Relaxed surfaces of Sn3NiCu8 (Cmcm)

Miller indices refer to the conventional cell with roughly a = 16.4 Å, b = 9.5 Å, c = 4.3 Å. A slab's termination, or an adsorbate's site, needn't be the most stable one. Unless it was free, the lattice is the bulk crystal's, which may come from another functional.

A (310) slab (32 Cu, 4 Ni and 12 Sn atoms), relaxed in RPBE:
48
Lattice="4.3426 0 0 0 16.9219 0 0 0 22.5029" pbc="T T F"
Sn 3.257 16.893 7.085
Sn 3.257 5.671 7.161
Sn 3.257 11.217 7.216
Cu 3.257 2.81 7.493
Cu 3.257 14.069 7.495
Cu 3.257 8.411 7.567
Cu 1.086 1.474 7.999
Cu 1.086 4.14 8.006
Cu 1.086 9.671 8.011
Cu 1.086 12.778 8.018
Cu 1.086 15.42 7.998
Ni 1.086 6.971 8.091
Cu 3.257 1.405 9.609
Cu 3.257 4.133 9.64
Cu 3.257 15.444 9.603
Cu 3.257 7.083 9.652
Ni 3.257 9.868 9.672
Cu 3.257 12.721 9.659
Cu 1.086 8.431 10.232
Cu 1.086 2.776 10.266
Cu 1.086 14.081 10.285
Sn 1.086 5.622 10.399
Sn 1.086 11.216 10.382
Sn 1.086 16.872 10.448
Sn 3.257 2.81 12.103
Sn 3.257 8.481 12.055
Sn 3.257 14.138 12.121
Cu 3.257 5.656 12.237
Cu 3.257 11.273 12.218
Cu 3.257 0 12.271
Cu 1.086 12.633 12.843
Ni 1.086 15.485 12.831
Cu 1.086 1.348 12.851
Cu 1.086 4.298 12.863
Cu 1.086 7.027 12.894
Cu 1.086 9.909 12.9
Ni 3.257 1.461 14.412
Cu 3.257 4.292 14.497
Cu 3.257 6.957 14.504
Cu 3.257 9.934 14.504
Cu 3.257 12.575 14.485
Cu 3.257 15.682 14.492
Cu 1.086 0.021 14.935
Cu 1.086 5.622 15.01
Cu 1.086 11.285 15.007
Sn 1.086 2.761 15.342
Sn 1.086 14.137 15.287
Sn 1.086 8.461 15.418

A (310) slab with H added as an adsorbate (64 Cu, 1 H, 8 Ni and 24 Sn atoms), relaxed in RPBE with the first 48 atoms held:
97
Lattice="8.6852 0 0 0 16.9219 0 0 0 22.5029" pbc="T T F"
Sn 3.257 16.893 5.835
Sn 7.6 16.893 5.835
Sn 3.257 5.671 5.911
Sn 7.6 5.671 5.911
Sn 3.257 11.217 5.966
Sn 7.6 11.217 5.966
Cu 3.257 2.81 6.243
Cu 7.6 2.81 6.243
Cu 3.257 14.069 6.245
Cu 7.6 14.069 6.245
Cu 3.257 8.411 6.317
Cu 7.6 8.411 6.317
Cu 1.086 1.474 6.749
Cu 5.428 1.474 6.749
Cu 1.086 15.42 6.748
Cu 5.428 15.42 6.748
Cu 1.086 4.14 6.756
Cu 5.428 4.14 6.756
Ni 1.086 6.971 6.841
Ni 5.428 6.971 6.841
Cu 1.086 9.671 6.761
Cu 5.428 9.671 6.761
Cu 1.086 12.778 6.768
Cu 5.428 12.778 6.768
Cu 3.257 1.405 8.359
Cu 7.6 1.405 8.359
Cu 3.257 4.133 8.39
Cu 7.6 4.133 8.39
Cu 3.257 7.083 8.402
Cu 7.6 7.083 8.402
Ni 3.257 9.868 8.422
Ni 7.6 9.868 8.422
Cu 3.257 12.721 8.409
Cu 7.6 12.721 8.409
Cu 3.257 15.444 8.353
Cu 7.6 15.444 8.353
Cu 1.086 2.776 9.016
Cu 5.428 2.776 9.016
Cu 1.086 8.431 8.982
Cu 5.428 8.431 8.982
Cu 1.086 14.081 9.035
Cu 5.428 14.081 9.035
Sn 1.086 5.622 9.149
Sn 5.428 5.622 9.149
Sn 1.086 11.216 9.132
Sn 5.428 11.216 9.132
Sn 1.086 16.872 9.198
Sn 5.428 16.872 9.198
Sn 3.257 8.483 10.802
Sn 7.597 8.482 10.81
Sn 3.257 2.809 10.875
Sn 7.6 2.788 10.905
Sn 3.259 14.139 10.891
Sn 7.597 14.153 10.901
Cu 3.257 0.004 11.029
Cu 7.601 5.64 11.002
Cu 3.257 5.67 10.988
Cu 3.257 11.261 10.963
Cu 7.598 11.288 10.991
Cu 7.598 16.92 11.033
Cu 1.089 1.321 11.624
Cu 5.424 1.329 11.628
Cu 1.088 4.314 11.608
Cu 5.428 4.316 11.608
Cu 1.082 7.04 11.645
Cu 1.088 12.627 11.58
Cu 5.424 12.626 11.587
Ni 1.094 15.486 11.576
Ni 5.419 15.493 11.599
Cu 5.429 7.035 11.652
Cu 1.081 9.904 11.656
Cu 5.428 9.904 11.663
Ni 3.229 1.451 13.184
Cu 3.259 4.329 13.233
Cu 3.25 12.544 13.229
Ni 7.58 1.414 13.263
Cu 7.593 4.264 13.269
Cu 7.592 6.945 13.252
Cu 3.252 6.986 13.256
Cu 3.25 9.912 13.257
Cu 7.591 9.964 13.259
Cu 7.586 12.624 13.266
Cu 3.21 15.726 13.268
Cu 7.562 15.655 13.295
Cu 5.383 0.018 13.732
Cu 1.032 0.019 13.761
Cu 1.078 5.643 13.759
Cu 5.424 5.635 13.767
Cu 1.074 11.283 13.759
Cu 5.421 11.287 13.764
Sn 1.109 14.101 14.036
Sn 5.367 14.122 14.049
Sn 1.11 2.807 14.096
Sn 5.389 2.784 14.101
Sn 1.064 8.47 14.19
Sn 5.436 8.468 14.196
H 7.97 0.156 14.271

A (310) slab with H added as an adsorbate (64 Cu, 1 H, 8 Ni and 24 Sn atoms), relaxed in RPBE with the first 48 atoms held:
97
Lattice="8.6852 0 0 0 16.9219 0 0 0 22.5029" pbc="T T F"
Sn 3.257 16.893 5.835
Sn 7.6 16.893 5.835
Sn 3.257 5.671 5.911
Sn 7.6 5.671 5.911
Sn 3.257 11.217 5.966
Sn 7.6 11.217 5.966
Cu 3.257 2.81 6.243
Cu 7.6 2.81 6.243
Cu 3.257 14.069 6.245
Cu 7.6 14.069 6.245
Cu 3.257 8.411 6.317
Cu 7.6 8.411 6.317
Cu 1.086 1.474 6.749
Cu 5.428 1.474 6.749
Cu 1.086 15.42 6.748
Cu 5.428 15.42 6.748
Cu 1.086 4.14 6.756
Cu 5.428 4.14 6.756
Ni 1.086 6.971 6.841
Ni 5.428 6.971 6.841
Cu 1.086 9.671 6.761
Cu 5.428 9.671 6.761
Cu 1.086 12.778 6.768
Cu 5.428 12.778 6.768
Cu 3.257 1.405 8.359
Cu 7.6 1.405 8.359
Cu 3.257 4.133 8.39
Cu 7.6 4.133 8.39
Cu 3.257 7.083 8.402
Cu 7.6 7.083 8.402
Ni 3.257 9.868 8.422
Ni 7.6 9.868 8.422
Cu 3.257 12.721 8.409
Cu 7.6 12.721 8.409
Cu 3.257 15.444 8.353
Cu 7.6 15.444 8.353
Cu 1.086 2.776 9.016
Cu 5.428 2.776 9.016
Cu 1.086 8.431 8.982
Cu 5.428 8.431 8.982
Cu 1.086 14.081 9.035
Cu 5.428 14.081 9.035
Sn 1.086 5.622 9.149
Sn 5.428 5.622 9.149
Sn 1.086 11.216 9.132
Sn 5.428 11.216 9.132
Sn 1.086 16.872 9.198
Sn 5.428 16.872 9.198
Sn 3.257 8.484 10.809
Sn 7.6 8.483 10.801
Sn 3.257 2.788 10.9
Sn 7.6 2.809 10.877
Sn 7.6 14.142 10.895
Sn 3.257 14.153 10.895
Cu 7.6 0.005 11.026
Cu 3.257 5.642 10.999
Cu 7.6 5.67 10.99
Cu 3.257 11.291 10.991
Cu 7.6 11.262 10.962
Cu 3.257 16.92 11.03
Cu 1.08 1.319 11.631
Cu 5.434 1.319 11.631
Cu 1.084 4.315 11.606
Cu 5.43 4.315 11.606
Cu 1.088 7.038 11.648
Cu 5.426 7.038 11.648
Cu 1.082 12.628 11.583
Cu 5.432 12.628 11.583
Ni 1.076 15.491 11.592
Ni 5.438 15.491 11.592
Cu 1.088 9.907 11.658
Cu 5.426 9.907 11.658
Ni 7.6 1.451 13.189
Cu 7.6 4.328 13.235
Cu 7.6 12.543 13.229
Ni 3.257 1.427 13.253
Cu 3.257 4.265 13.263
Cu 3.257 6.944 13.252
Cu 7.6 6.986 13.256
Cu 7.6 9.912 13.255
Cu 3.257 9.969 13.258
Cu 3.257 12.632 13.264
Cu 3.257 15.629 13.28
Cu 7.6 15.745 13.274
Cu 1.12 0.018 13.757
Cu 5.394 0.018 13.757
Cu 1.087 5.638 13.76
Cu 5.426 5.638 13.76
Cu 1.088 11.287 13.759
Cu 5.426 11.287 13.759
Sn 1.037 14.114 14.042
Sn 5.477 14.114 14.042
Sn 1.054 2.798 14.096
Sn 5.46 2.798 14.096
Sn 1.102 8.471 14.191
Sn 5.412 8.471 14.191
H 3.257 0.14 14.266

A (310) slab with H added as an adsorbate (64 Cu, 1 H, 8 Ni and 24 Sn atoms), relaxed in RPBE with the first 48 atoms held:
97
Lattice="8.6852 0 0 0 16.9219 0 0 0 22.5029" pbc="T T F"
Sn 3.257 16.893 5.835
Sn 7.6 16.893 5.835
Sn 3.257 5.671 5.911
Sn 7.6 5.671 5.911
Sn 3.257 11.217 5.966
Sn 7.6 11.217 5.966
Cu 3.257 2.81 6.243
Cu 7.6 2.81 6.243
Cu 3.257 14.069 6.245
Cu 7.6 14.069 6.245
Cu 3.257 8.411 6.317
Cu 7.6 8.411 6.317
Cu 1.086 1.474 6.749
Cu 5.428 1.474 6.749
Cu 1.086 15.42 6.748
Cu 5.428 15.42 6.748
Cu 1.086 4.14 6.756
Cu 5.428 4.14 6.756
Ni 1.086 6.971 6.841
Ni 5.428 6.971 6.841
Cu 1.086 9.671 6.761
Cu 5.428 9.671 6.761
Cu 1.086 12.778 6.768
Cu 5.428 12.778 6.768
Cu 3.257 1.405 8.359
Cu 7.6 1.405 8.359
Cu 3.257 4.133 8.39
Cu 7.6 4.133 8.39
Cu 3.257 7.083 8.402
Cu 7.6 7.083 8.402
Ni 3.257 9.868 8.422
Ni 7.6 9.868 8.422
Cu 3.257 12.721 8.409
Cu 7.6 12.721 8.409
Cu 3.257 15.444 8.353
Cu 7.6 15.444 8.353
Cu 1.086 2.776 9.016
Cu 5.428 2.776 9.016
Cu 1.086 8.431 8.982
Cu 5.428 8.431 8.982
Cu 1.086 14.081 9.035
Cu 5.428 14.081 9.035
Sn 1.086 5.622 9.149
Sn 5.428 5.622 9.149
Sn 1.086 11.216 9.132
Sn 5.428 11.216 9.132
Sn 1.086 16.872 9.198
Sn 5.428 16.872 9.198
Sn 3.26 8.479 10.825
Sn 7.596 8.463 10.84
Sn 3.26 2.807 10.874
Sn 7.599 2.828 10.89
Sn 3.259 14.138 10.868
Sn 7.597 14.142 10.882
Cu 7.601 0.018 11.036
Cu 3.257 5.654 11.003
Cu 7.595 5.653 10.984
Cu 3.257 11.287 10.967
Cu 7.6 11.255 10.986
Cu 3.257 16.914 11.017
Cu 1.086 1.332 11.601
Cu 5.431 1.332 11.604
Cu 1.089 4.304 11.627
Cu 5.422 4.305 11.646
Cu 1.089 9.927 11.644
Cu 5.425 9.931 11.648
Cu 1.081 12.646 11.586
Cu 5.432 12.643 11.597
Ni 1.085 15.477 11.572
Ni 5.428 15.481 11.584
Cu 1.086 7.016 11.661
Cu 5.422 7.013 11.679
Ni 3.26 1.413 13.157
Ni 7.593 1.494 13.188
Cu 3.26 9.977 13.245
Cu 3.256 12.61 13.239
Cu 7.594 12.551 13.237
Cu 3.256 15.662 13.24
Cu 7.593 15.707 13.242
Cu 3.205 4.291 13.273
Cu 7.568 4.276 13.319
Cu 3.204 6.942 13.284
Cu 7.566 6.972 13.319
Cu 7.591 9.899 13.282
Cu 5.421 0.008 13.703
Cu 1.084 16.915 13.692
Cu 1.032 5.618 13.823
Cu 5.355 5.618 13.796
Cu 1.084 11.309 13.756
Cu 5.423 11.3 13.766
Sn 1.112 2.71 14.105
Sn 5.376 2.746 14.112
Sn 1.065 14.134 14.051
Sn 5.441 14.136 14.063
Sn 1.113 8.518 14.178
Sn 5.375 8.481 14.182
H 8.018 5.611 14.325

A (310) slab with S added as an adsorbate (64 Cu, 8 Ni, 1 S and 24 Sn atoms), relaxed in RPBE with the first 48 atoms held:
97
Lattice="8.6852 0 0 0 16.9219 0 0 0 22.5029" pbc="T T F"
Sn 3.257 16.893 5.835
Sn 7.6 16.893 5.835
Sn 3.257 5.671 5.911
Sn 7.6 5.671 5.911
Sn 3.257 11.217 5.966
Sn 7.6 11.217 5.966
Cu 3.257 2.81 6.243
Cu 7.6 2.81 6.243
Cu 3.257 14.069 6.245
Cu 7.6 14.069 6.245
Cu 3.257 8.411 6.317
Cu 7.6 8.411 6.317
Cu 1.086 1.474 6.749
Cu 5.428 1.474 6.749
Cu 1.086 15.42 6.748
Cu 5.428 15.42 6.748
Cu 1.086 4.14 6.756
Cu 5.428 4.14 6.756
Ni 1.086 6.971 6.841
Ni 5.428 6.971 6.841
Cu 1.086 9.671 6.761
Cu 5.428 9.671 6.761
Cu 1.086 12.778 6.768
Cu 5.428 12.778 6.768
Cu 3.257 1.405 8.359
Cu 7.6 1.405 8.359
Cu 3.257 4.133 8.39
Cu 7.6 4.133 8.39
Cu 3.257 7.083 8.402
Cu 7.6 7.083 8.402
Ni 3.257 9.868 8.422
Ni 7.6 9.868 8.422
Cu 3.257 12.721 8.409
Cu 7.6 12.721 8.409
Cu 3.257 15.444 8.353
Cu 7.6 15.444 8.353
Cu 1.086 2.776 9.016
Cu 5.428 2.776 9.016
Cu 1.086 8.431 8.982
Cu 5.428 8.431 8.982
Cu 1.086 14.081 9.035
Cu 5.428 14.081 9.035
Sn 1.086 5.622 9.149
Sn 5.428 5.622 9.149
Sn 1.086 11.216 9.132
Sn 5.428 11.216 9.132
Sn 1.086 16.872 9.198
Sn 5.428 16.872 9.198
Sn 3.257 8.489 10.798
Sn 7.6 8.474 10.791
Sn 3.257 2.756 10.878
Sn 7.6 2.803 10.875
Cu 7.6 5.686 10.946
Cu 7.6 11.225 10.918
Sn 7.6 14.121 10.898
Sn 3.257 14.154 10.886
Cu 7.6 0 10.997
Cu 3.257 5.648 10.973
Cu 3.257 11.286 10.992
Cu 3.257 16.901 11.195
Cu 1.092 4.316 11.591
Cu 5.422 4.316 11.591
Cu 1.09 7.048 11.638
Cu 5.424 7.048 11.638
Cu 1.081 12.605 11.572
Cu 5.433 12.605 11.572
Ni 1.057 15.476 11.6
Ni 5.457 15.476 11.6
Cu 1.072 1.291 11.681
Cu 5.442 1.291 11.681
Cu 1.084 9.886 11.654
Cu 5.43 9.886 11.654
Ni 7.6 1.437 13.185
Cu 3.257 4.296 13.231
Cu 7.6 4.419 13.168
Cu 3.257 6.958 13.23
Cu 7.6 7.022 13.248
Cu 7.6 12.408 13.174
Ni 3.257 1.591 13.301
Cu 7.6 9.838 13.26
Cu 3.257 9.949 13.251
Cu 3.257 12.626 13.267
Cu 3.257 15.393 13.331
Cu 7.6 15.8 13.266
Cu 1.092 5.665 13.748
Cu 5.422 5.665 13.748
Cu 1.102 11.244 13.76
Cu 5.412 11.244 13.76
Cu 1.169 16.905 13.829
Cu 5.344 16.905 13.829
Sn 0.936 14.051 14.029
Sn 5.578 14.051 14.029
Sn 0.979 2.853 14.101
Sn 5.535 2.853 14.101
Sn 1.113 8.458 14.218
Sn 5.401 8.458 14.218
S 3.257 0.116 14.958

A (310) slab with S added as an adsorbate (64 Cu, 8 Ni, 1 S and 24 Sn atoms), relaxed in RPBE with the first 48 atoms held:
97
Lattice="8.6852 0 0 0 16.9219 0 0 0 22.5029" pbc="T T F"
Sn 3.257 16.893 5.835
Sn 7.6 16.893 5.835
Sn 3.257 5.671 5.911
Sn 7.6 5.671 5.911
Sn 3.257 11.217 5.966
Sn 7.6 11.217 5.966
Cu 3.257 2.81 6.243
Cu 7.6 2.81 6.243
Cu 3.257 14.069 6.245
Cu 7.6 14.069 6.245
Cu 3.257 8.411 6.317
Cu 7.6 8.411 6.317
Cu 1.086 1.474 6.749
Cu 5.428 1.474 6.749
Cu 1.086 15.42 6.748
Cu 5.428 15.42 6.748
Cu 1.086 4.14 6.756
Cu 5.428 4.14 6.756
Ni 1.086 6.971 6.841
Ni 5.428 6.971 6.841
Cu 1.086 9.671 6.761
Cu 5.428 9.671 6.761
Cu 1.086 12.778 6.768
Cu 5.428 12.778 6.768
Cu 3.257 1.405 8.359
Cu 7.6 1.405 8.359
Cu 3.257 4.133 8.39
Cu 7.6 4.133 8.39
Cu 3.257 7.083 8.402
Cu 7.6 7.083 8.402
Ni 3.257 9.868 8.422
Ni 7.6 9.868 8.422
Cu 3.257 12.721 8.409
Cu 7.6 12.721 8.409
Cu 3.257 15.444 8.353
Cu 7.6 15.444 8.353
Cu 1.086 2.776 9.016
Cu 5.428 2.776 9.016
Cu 1.086 8.431 8.982
Cu 5.428 8.431 8.982
Cu 1.086 14.081 9.035
Cu 5.428 14.081 9.035
Sn 1.086 5.622 9.149
Sn 5.428 5.622 9.149
Sn 1.086 11.216 9.132
Sn 5.428 11.216 9.132
Sn 1.086 16.872 9.198
Sn 5.428 16.872 9.198
Sn 3.257 8.457 10.831
Sn 3.257 2.846 10.892
Sn 7.6 2.81 10.884
Sn 7.6 8.488 10.851
Cu 7.6 11.325 10.92
Sn 3.257 14.137 10.865
Sn 7.6 14.143 10.856
Cu 3.257 0.009 11.01
Cu 7.6 5.65 10.98
Cu 3.257 11.265 10.971
Cu 7.6 16.902 10.993
Cu 3.257 5.652 11.081
Cu 1.091 1.32 11.591
Cu 5.423 1.32 11.591
Cu 1.088 9.957 11.636
Cu 5.426 9.957 11.636
Cu 1.088 12.665 11.588
Cu 5.426 12.665 11.588
Ni 1.09 15.469 11.563
Ni 5.424 15.469 11.563
Cu 1.064 4.328 11.701
Cu 5.45 4.328 11.701
Cu 1.063 7 11.714
Cu 5.451 7 11.714
Ni 7.6 1.334 13.13
Ni 3.257 1.446 13.166
Cu 7.6 10.133 13.185
Cu 3.257 12.586 13.222
Cu 7.6 12.697 13.246
Cu 7.6 15.627 13.231
Cu 3.257 15.679 13.22
Cu 3.257 4.102 13.344
Cu 7.6 4.305 13.3
Cu 7.6 6.865 13.306
Cu 3.257 7.205 13.281
Cu 3.257 9.938 13.276
Cu 1.087 16.885 13.689
Cu 5.426 16.885 13.689
Cu 1.094 11.357 13.762
Cu 5.42 11.357 13.762
Cu 1.155 5.631 13.922
Cu 5.359 5.631 13.922
Sn 1 2.655 14.111
Sn 5.514 2.655 14.111
Sn 1.113 14.146 14.087
Sn 5.401 14.146 14.087
Sn 0.937 8.578 14.168
Sn 5.577 8.578 14.168
S 3.257 5.687 15.018
